Relaxed structures: MoSTe on ZrSeS

In the stack, the two sheets are strained by up to about 3% to share a cell.

The stack (Mo9S16Se7Te9Zr7), relaxed in r2SCAN+rVV10:
48
Lattice="9.9726 0 0 -4.9863 8.6365 0 0 0 23.9761" pbc="T T F"
Se 2.137 0.41 7.013
Se 8.548 1.645 7.013
Se 4.986 2.878 7.014
Se 1.424 4.113 7.013
Se -2.136 5.347 7.013
Se 4.274 6.58 7.013
Se 0.712 7.813 7.013
Zr 0 0 8.615
Zr 6.411 1.233 8.616
Zr 2.849 2.467 8.615
Zr -0.713 3.701 8.616
Zr 5.699 4.936 8.616
Zr 2.136 6.169 8.617
Zr -1.425 7.402 8.617
S 4.272 0.821 9.999
S 0.716 2.054 9.99
S 7.124 3.291 9.998
S 3.563 4.524 10
S 0.001 5.758 10.003
S -3.566 6.988 9.996
S 2.846 8.229 9.995
Te 0.307 2.089 13.613
Te 3.633 2.091 13.604
Te 6.958 2.085 13.605
Te -1.354 4.967 13.601
Te 1.97 4.968 13.601
Te 5.298 4.968 13.602
Te 0.311 7.846 13.599
Te 3.638 7.845 13.608
Te -3.012 7.851 13.606
Mo 0.311 0.17 15.513
Mo 3.636 0.171 15.509
Mo 6.959 0.169 15.51
Mo -1.354 3.049 15.511
Mo 1.972 3.05 15.511
Mo 5.296 3.049 15.509
Mo -3.014 5.928 15.509
Mo 0.309 5.928 15.508
Mo 3.635 5.926 15.51
S 0.31 2.09 16.987
S 3.635 2.09 16.986
S 6.958 2.089 16.986
S -1.352 4.969 16.985
S 1.972 4.969 16.985
S 5.297 4.968 16.986
S -3.013 7.848 16.986
S 0.31 7.847 16.985
S 3.635 7.847 16.986
